Relaxed structures: Pm-3m TlBr(100) on Pm-3m BaSnO3(100)

2 cells of TlBr(100) on 2 of BaSnO3(100), with [01-1] along [011]; the film is strained by +4.3% and +4.3% in the plane and −2.3% along its normal. The learned potential PET-MAD placed the film on the substrate, for up to three pairs of terminations. DFT then relaxed up to 6 Å on each side of the interface, with the rest of the substrate held and the rest of the film rigid, and the same atoms of each slab alone.

The interface (10 Ba, 10 Br, 30 O, 10 Sn and 10 Tl atoms), relaxed in r2SCAN+rVV10:
70
Lattice="4.1233 4.1233 0 -4.1233 4.1233 0 0 0 51.84" pbc="T T F"
O 2.059 2.06 6.684
O 2.059 6.183 6.684
Ba -4.122 4.122 6.808
Ba 0.001 4.122 6.808
O 0 2.06 8.744
O -2.061 4.122 8.745
O 2.062 4.122 8.745
Sn -2.063 6.183 8.723
O 0 6.183 8.744
Sn 2.061 6.183 8.723
O -2.063 2.062 10.794
O 2.061 2.062 10.794
Ba -0.003 4.12 10.823
Ba 4.121 4.12 10.823
Sn -2.062 2.062 12.857
O 0 2.062 12.857
Sn 2.062 2.062 12.857
O -2.062 4.123 12.857
O 2.062 4.123 12.857
O 0 6.185 12.857
Ba 0 0 14.919
O -2.062 2.062 14.919
O 2.062 2.062 14.919
Ba 0 4.123 14.919
Sn -2.062 2.062 16.98
O 0 2.062 16.98
Sn 2.062 2.062 16.98
O -2.062 4.123 16.98
O 2.062 4.123 16.98
O 0 6.185 16.98
Ba 0 0 19.042
O -2.062 2.062 19.042
O 2.062 2.062 19.042
Ba 0 4.123 19.042
Sn -2.061 2.062 21.1
O 0 2.062 21.099
Sn 2.062 2.062 21.1
O -2.059 4.123 21.099
O 2.06 4.123 21.098
O 0 6.185 21.099
Ba 0 0 23.14
O -2.062 2.062 23.16
O 2.062 2.062 23.16
Ba 0 4.123 23.197
O 0 2.027 25.173
Sn -2.062 2.062 25.202
Sn 2.062 2.062 25.202
O -2.097 4.124 25.173
O 2.098 4.123 25.174
O 0 6.22 25.173
Tl 0 0.001 26.963
Br -2.061 2.063 28.095
Br 2.062 2.062 28.095
Tl 0.002 4.122 29.73
Tl -4.121 4.123 30.196
Br -2.061 2.064 31.884
Br 2.062 2.064 31.884
Tl 0.001 0.002 33.815
Tl 0.001 4.125 33.815
Br -2.061 2.064 35.746
Br 2.062 2.064 35.746
Tl 0.001 0.002 37.677
Tl 0.001 4.125 37.677
Br -2.061 2.064 39.608
Br 2.062 2.064 39.608
Tl -0.016 4.111 41.325
Tl 4.115 4.119 41.916
Br -2.056 2.07 43.628
Br -2.054 6.185 43.627
Tl 0.031 4.13 45.052

The strained slab of Pm-3m TlBr(100) alone (10 Br and 10 Tl atoms), relaxed in r2SCAN+rVV10:
20
Lattice="4.1233 4.1233 0 -4.1233 4.1233 0 0 0 32" pbc="T T F"
Tl -4.112 4.131 6.822
Br -2.061 2.066 8.197
Br 2.069 2.068 8.197
Tl 0.002 4.12 9.854
Tl 0 8.24 10.466
Br -2.062 2.067 12.137
Br 2.062 2.067 12.137
Tl 0 0.005 14.068
Tl 0 4.128 14.068
Br -2.062 2.067 15.999
Br 2.062 2.067 15.999
Tl 0 0.005 17.93
Tl 0 4.128 17.93
Br -2.062 2.067 19.861
Br 2.062 2.067 19.861
Tl -0.017 4.114 21.578
Tl 4.114 4.122 22.169
Br -2.057 2.073 23.881
Br -2.055 6.188 23.88
Tl 0.03 4.133 25.305

The interface (10 Ba, 10 Br, 30 O, 10 Sn and 10 Tl atoms), relaxed in r2SCAN+rVV10:
70
Lattice="4.1233 4.1233 0 -4.1233 4.1233 0 0 0 53.76" pbc="T T F"
O -0.001 2.059 7.292
Sn 2.06 2.06 7.311
O -2.059 4.122 7.292
O 2.064 4.122 7.292
O -0.001 6.182 7.292
Sn 2.06 6.184 7.311
Ba -0.002 4.12 9.283
O -2.062 6.184 9.337
O 2.062 6.184 9.337
Ba -0.002 8.243 9.283
O 0.001 2.061 11.393
O -2.059 4.122 11.394
O 2.064 4.122 11.394
Sn -2.061 6.183 11.399
O 0.001 6.184 11.393
Sn 2.062 6.183 11.399
Ba 0 0 13.454
O -2.062 2.062 13.454
O 2.062 2.062 13.454
Ba 0 4.123 13.454
Sn -2.062 2.062 15.515
O 0 2.062 15.515
Sn 2.062 2.062 15.515
O -2.062 4.123 15.515
O 2.062 4.123 15.515
O 0 6.185 15.515
Ba 0 0 17.577
O -2.062 2.062 17.577
O 2.062 2.062 17.577
Ba 0 4.123 17.577
Sn -2.062 2.062 19.638
O 0 2.062 19.638
Sn 2.062 2.062 19.638
O -2.062 4.123 19.638
O 2.062 4.123 19.638
O 0 6.185 19.638
Ba 0 0 21.686
O 2.061 2.063 21.686
Ba 0 4.123 21.686
O 2.062 6.184 21.705
Sn 2.061 2.061 23.749
O 0.009 2.059 23.754
O -2.059 4.132 23.751
O 2.059 4.113 23.756
O -0.01 6.187 23.753
Sn 2.061 6.184 23.783
Ba -0.005 4.123 25.729
Ba 0 8.244 25.729
O -2.062 2.065 25.795
O -2.059 6.181 25.814
Tl 2.039 2.067 28.24
Br -0.03 4.123 29.364
Br -0.009 8.232 29.364
Tl 2.053 6.154 31.027
Tl -2.067 6.143 31.575
Br -0.013 4.099 33.225
Br -0.013 8.222 33.225
Tl -2.075 6.16 35.157
Tl 2.049 6.16 35.157
Br -0.013 4.099 37.088
Br -0.013 8.222 37.088
Tl -2.075 6.16 39.019
Tl 2.049 6.16 39.019
Br -0.013 4.099 40.95
Br -0.013 8.222 40.95
Tl 2.032 6.146 42.667
Tl -2.084 6.154 43.258
Br -0.008 4.104 44.97
Br -0.006 8.22 44.969
Tl 2.079 6.165 46.394
